Relaxed structures: P-1 HfZrO4(001) [baddeleyite (001)] on Fm-3m HfO2(110)

2 cells of HfZrO4(001) on 3 of HfO2(110), with [100] along [001]; the film is strained by +2.9% and −1.6% in the plane and −1.0% along its normal. The learned potential PET-MAD placed the film on the substrate, for up to three pairs of terminations. DFT then relaxed up to 6 Å on each side of the interface, with the rest of the substrate held and the rest of the film rigid, and the same atoms of each slab alone.

The strained slab of P-1 HfZrO4(001) [baddeleyite (001)] alone (16 Hf, 64 O and 16 Zr atoms), relaxed in r2SCAN+rVV10:
96
Lattice="0 5.0379 0 -10.6871 0 0 0 0 33.6" pbc="T T F"
O -4.338 4.946 6.622
O -10.162 0.2 6.686
O -7.174 4.377 6.901
O -1.827 2.907 7.046
Zr -5.843 0.732 7.498
Zr -0.624 1.423 7.67
Hf -3.286 3.862 7.914
Hf -8.847 4.388 7.952
O -4.595 2.342 8.211
O -9.767 2.596 8.216
O -2.222 0.511 8.808
O -7.593 0.827 8.971
O -4.995 5.027 9.203
O -10.325 0.308 9.283
O -2.704 3.275 9.882
O -8.11 3.523 9.896
Hf -3.899 1.635 10.123
Hf -9.11 1.774 10.197
Zr -1.174 4.55 10.562
Zr -6.539 4.551 10.589
O -5.431 2.8 10.824
O -0.073 2.859 10.822
O -2.351 1.036 11.511
O -7.668 1.087 11.588
O -4.876 0.546 11.771
O -10.209 0.586 11.801
O -7.106 3.849 12.54
O -1.762 3.849 12.54
Zr -6.034 2.114 12.765
Zr -0.691 2.114 12.765
Hf -8.717 4.979 13.174
Hf -3.374 4.979 13.174
O -9.757 3.236 13.399
O -4.413 3.236 13.399
O -7.562 1.479 14.157
O -2.219 1.479 14.157
O -10.319 0.987 14.362
O -4.976 0.987 14.362
O -8.122 4.265 15.115
O -2.779 4.265 15.115
Hf -9.166 2.524 15.345
Hf -3.822 2.524 15.345
Zr -6.504 0.354 15.755
Zr -1.161 0.354 15.755
O -5.432 3.656 15.977
O -0.089 3.656 15.977
O -7.665 1.903 16.742
O -2.321 1.903 16.742
O -10.21 1.413 16.95
O -4.867 1.413 16.95
O -7.094 4.698 17.713
O -1.751 4.698 17.713
Zr -6.023 2.963 17.939
Zr -0.679 2.963 17.939
Hf -8.706 0.79 18.347
Hf -3.362 0.79 18.347
O -9.745 4.085 18.572
O -4.402 4.085 18.572
O -7.551 2.328 19.33
O -2.207 2.328 19.33
O -10.307 1.836 19.536
O -4.964 1.836 19.536
O -8.111 0.076 20.289
O -2.767 0.076 20.289
Hf -9.154 3.373 20.519
Hf -3.811 3.373 20.519
Zr -6.492 1.203 20.928
Zr -1.149 1.203 20.928
O -5.421 4.505 21.15
O -0.077 4.505 21.15
O -7.671 2.737 21.893
O -2.327 2.737 21.893
O -10.207 2.261 22.187
O -4.864 2.261 22.187
O -7.119 0.473 22.838
O -1.775 0.473 22.838
Zr -5.996 3.821 23.15
Zr -0.652 3.821 23.15
Hf -8.67 1.622 23.517
Hf -3.326 1.622 23.517
O -9.78 4.944 23.829
O -4.436 4.944 23.829
O -7.481 3.079 24.44
O -2.137 3.079 24.44
O -10.249 2.682 24.93
O -4.905 2.682 24.93
O -7.911 0.74 25.368
O -2.567 0.74 25.368
Hf -9.119 4.244 25.819
Hf -3.775 4.244 25.819
Zr -6.527 1.931 26.087
Zr -1.183 1.931 26.087
O -10.588 0.329 26.593
O -5.245 0.329 26.593
O -7.842 3.142 26.994
O -2.498 3.142 26.994

The interface (49 Hf, 130 O and 16 Zr atoms), relaxed in r2SCAN+rVV10:
195
Lattice="0 5.0379 0 -10.6871 0 0 0 0 53.76" pbc="T T F"
O -8.905 1.212 6.76
O -5.343 1.212 6.76
O -1.781 1.212 6.76
O -8.905 3.824 6.757
O -5.343 3.824 6.757
O -1.781 3.824 6.757
Hf -7.124 5.034 7.014
Hf -3.561 5.034 7.014
Hf 0.001 5.034 7.014
Hf -8.904 2.517 8.412
Hf -5.342 2.517 8.412
Hf -1.779 2.517 8.412
O -10.686 1.262 8.584
O -7.124 1.262 8.584
O -3.561 1.262 8.584
O -10.685 3.763 8.583
O -7.123 3.763 8.583
O -3.56 3.763 8.583
Hf -7.126 0 10.436
Hf -3.563 0 10.436
Hf -0.001 0 10.436
O -8.905 1.262 10.364
O -5.343 1.262 10.364
O -1.78 1.262 10.364
O -8.905 3.783 10.364
O -5.343 3.783 10.364
O -1.781 3.783 10.364
O -7.125 1.26 12.149
O -3.562 1.26 12.149
O 0 1.26 12.149
Hf -8.906 2.519 12.149
Hf -5.343 2.519 12.149
Hf -1.781 2.519 12.149
O -7.125 3.779 12.149
O -3.562 3.779 12.149
O 0 3.779 12.149
Hf -7.125 0 13.931
Hf -3.562 0 13.931
Hf 0 0 13.931
O -8.906 1.26 13.931
O -5.343 1.26 13.931
O -1.781 1.26 13.931
O -8.906 3.779 13.931
O -5.343 3.779 13.931
O -1.781 3.779 13.931
O -7.125 1.26 15.712
O -3.562 1.26 15.712
O 0 1.26 15.712
Hf -8.906 2.519 15.712
Hf -5.343 2.519 15.712
Hf -1.781 2.519 15.712
O -7.125 3.779 15.712
O -3.562 3.779 15.712
O 0 3.779 15.712
Hf -7.125 0 17.493
Hf -3.562 0 17.493
Hf 0 0 17.493
O -8.906 1.26 17.493
O -5.343 1.26 17.493
O -1.781 1.26 17.493
O -8.906 3.779 17.493
O -5.343 3.779 17.493
O -1.781 3.779 17.493
O -7.125 1.26 19.274
O -3.562 1.26 19.274
O 0 1.26 19.274
Hf -8.906 2.519 19.274
Hf -5.343 2.519 19.274
Hf -1.781 2.519 19.274
O -7.125 3.779 19.274
O -3.562 3.779 19.274
O 0 3.779 19.274
O -1.817 4.055 20.893
Hf -0.048 0.033 21.027
O -8.936 1.421 21.036
O -5.321 3.993 20.954
Hf -3.572 5.024 21.019
Hf -7.095 0.038 21.061
O -8.894 3.945 21.103
O -5.446 1.445 21.165
O -1.607 1.514 21.16
Hf -8.918 2.654 22.75
O -0.12 3.659 22.712
O -3.469 1.053 22.834
O -3.548 3.548 22.813
O -7.002 3.578 22.757
Hf -5.276 2.391 23.037
O -7.44 1.076 23.056
Hf -1.77 2.343 23.109
O -10.477 1.192 23.161
O -5.303 1.057 24.53
O -8.943 3.832 24.527
Hf -3.564 4.877 24.541
O -1.79 3.703 24.645
Hf -6.957 4.798 24.551
Hf -0.146 4.819 24.585
O -5.278 3.643 24.726
O -1.849 1.163 24.805
O -7.614 0.535 26.231
O -0.035 0.213 26.535
O -3.412 4.988 26.594
O -6.186 3.115 27.373
Hf -1.795 1.114 27.482
O -0.887 2.865 27.459
Hf -7.154 1.463 27.824
Zr -4.482 3.933 27.986
Zr -10.053 3.978 28.033
O -3.419 2.264 28.19
O -8.871 2.364 28.238
O -5.649 0.531 28.915
O -0.429 0.539 29.023
O -8.259 0.061 29.16
O -2.882 5.033 29.162
O -10.484 3.332 30.011
O -5.109 3.296 29.982
Zr -4.048 1.532 30.147
Zr -9.46 1.547 30.191
Hf -6.751 4.402 30.547
Hf -1.45 4.414 30.592
O -7.777 2.647 30.76
O -2.451 2.651 30.807
O -5.611 0.899 31.54
O -0.273 0.916 31.584
O -8.373 0.405 31.761
O -3.027 0.396 31.766
O -6.177 3.678 32.52
O -0.833 3.678 32.52
Hf -7.221 1.937 32.75
Hf -1.877 1.937 32.75
Zr -9.902 4.805 33.159
Zr -4.559 4.805 33.159
O -8.831 3.069 33.381
O -3.487 3.069 33.381
O -5.72 1.316 34.147
O -0.376 1.316 34.147
O -8.265 0.826 34.354
O -2.921 0.826 34.354
O -10.493 4.111 35.118
O -5.149 4.111 35.118
Zr -9.421 2.376 35.343
Zr -4.077 2.376 35.343
Hf -6.76 0.203 35.752
Hf -1.417 0.203 35.752
O -7.8 3.498 35.977
O -2.457 3.498 35.977
O -5.605 1.741 36.735
O -0.262 1.741 36.735
O -8.362 1.249 36.94
O -3.019 1.249 36.94
O -6.165 4.527 37.693
O -0.822 4.527 37.693
Hf -7.209 2.786 37.923
Hf -1.865 2.786 37.923
Zr -9.891 0.616 38.333
Zr -4.547 0.616 38.333
O -8.819 3.918 38.555
O -3.475 3.918 38.555
O -5.708 2.165 39.321
O -0.365 2.165 39.321
O -8.253 1.675 39.528
O -2.91 1.675 39.528
O -10.481 4.96 40.291
O -5.138 4.96 40.291
Zr -9.409 3.225 40.517
Zr -4.066 3.225 40.517
Hf -6.749 1.052 40.925
Hf -1.405 1.052 40.925
O -7.789 4.347 41.15
O -2.445 4.347 41.15
O -5.568 2.565 41.881
O -0.224 2.565 41.881
O -8.323 2.091 42.18
O -2.979 2.091 42.18
O -6.103 0.287 42.818
O -0.76 0.287 42.818
Hf -7.207 3.638 43.136
Hf -1.864 3.638 43.136
Zr -9.888 1.421 43.5
Zr -4.544 1.421 43.5
O -8.746 4.766 43.828
O -3.403 4.766 43.828
O -5.743 2.885 44.421
O -0.399 2.885 44.421
O -8.267 2.53 44.936
O -2.924 2.53 44.936
O -10.653 0.548 45.358
O -5.31 0.548 45.358
Zr -9.411 4.084 45.861
Zr -4.068 4.084 45.861
Hf -6.672 1.765 46.055
Hf -1.329 1.765 46.055
O -7.956 0.214 46.615
O -2.612 0.214 46.615
O -5.386 2.97 46.992
O -0.042 2.97 46.992

The strained slab of P-1 HfZrO4(001) [baddeleyite (001)] alone (16 Hf, 64 O and 16 Zr atoms), relaxed in r2SCAN+rVV10:
96
Lattice="0 5.0379 0 -10.6871 0 0 0 0 33.6" pbc="T T F"
O -8.582 0.033 6.648
O -3.238 0.033 6.648
O -6.018 2.811 7.067
O -0.675 2.811 7.066
Hf -7.298 1.223 7.589
Hf -1.954 1.223 7.589
Zr -9.887 3.96 7.792
Zr -4.544 3.96 7.792
O -8.659 2.44 8.27
O -3.316 2.44 8.27
O -5.681 0.485 8.718
O -0.338 0.485 8.718
O -8.208 0.11 9.208
O -2.864 0.11 9.208
O -10.532 3.287 9.832
O -5.188 3.288 9.832
Zr -9.417 1.577 10.137
Zr -4.074 1.577 10.137
Hf -6.748 4.398 10.506
Hf -1.405 4.398 10.506
O -7.846 2.712 10.809
O -2.502 2.712 10.809
O -5.636 0.917 11.462
O -0.292 0.917 11.462
O -8.389 0.435 11.75
O -3.046 0.435 11.75
O -6.171 3.693 12.483
O -0.828 3.693 12.483
Hf -7.215 1.952 12.713
Hf -1.871 1.952 12.713
Zr -9.896 4.82 13.122
Zr -4.553 4.82 13.122
O -8.825 3.084 13.344
O -3.481 3.084 13.344
O -5.714 1.331 14.11
O -0.37 1.331 14.11
O -8.259 0.841 14.317
O -2.916 0.841 14.317
O -10.487 4.126 15.081
O -5.143 4.126 15.081
Zr -9.415 2.391 15.306
Zr -4.072 2.391 15.306
Hf -6.754 0.218 15.715
Hf -1.411 0.218 15.715
O -7.794 3.513 15.939
O -2.451 3.513 15.939
O -5.6 1.756 16.698
O -0.256 1.756 16.698
O -8.357 1.264 16.903
O -3.013 1.264 16.903
O -6.16 4.542 17.656
O -0.816 4.542 17.656
Hf -7.203 2.801 17.886
Hf -1.86 2.801 17.886
Zr -9.885 0.631 18.296
Zr -4.541 0.631 18.296
O -8.813 3.933 18.518
O -3.47 3.933 18.518
O -5.702 2.18 19.283
O -0.359 2.18 19.283
O -8.248 1.69 19.491
O -2.904 1.69 19.491
O -10.475 4.975 20.254
O -5.132 4.975 20.254
Zr -9.403 3.24 20.48
Zr -4.06 3.24 20.48
Hf -6.743 1.067 20.888
Hf -1.399 1.067 20.888
O -7.783 4.362 21.113
O -2.439 4.362 21.113
O -5.562 2.58 21.843
O -0.219 2.58 21.843
O -8.317 2.106 22.143
O -2.973 2.106 22.143
O -6.097 0.302 22.78
O -0.754 0.302 22.78
Hf -7.201 3.653 23.099
Hf -1.858 3.653 23.099
Zr -9.882 1.435 23.463
Zr -4.538 1.435 23.463
O -8.741 4.781 23.791
O -3.397 4.781 23.791
O -5.737 2.9 24.384
O -0.393 2.9 24.384
O -8.261 2.545 24.899
O -2.918 2.545 24.899
O -10.648 0.563 25.321
O -5.304 0.563 25.321
Zr -9.406 4.099 25.824
Zr -4.062 4.099 25.824
Hf -6.667 1.78 26.018
Hf -1.323 1.78 26.018
O -7.95 0.229 26.578
O -2.607 0.229 26.578
O -5.38 2.985 26.954
O -0.036 2.985 26.954
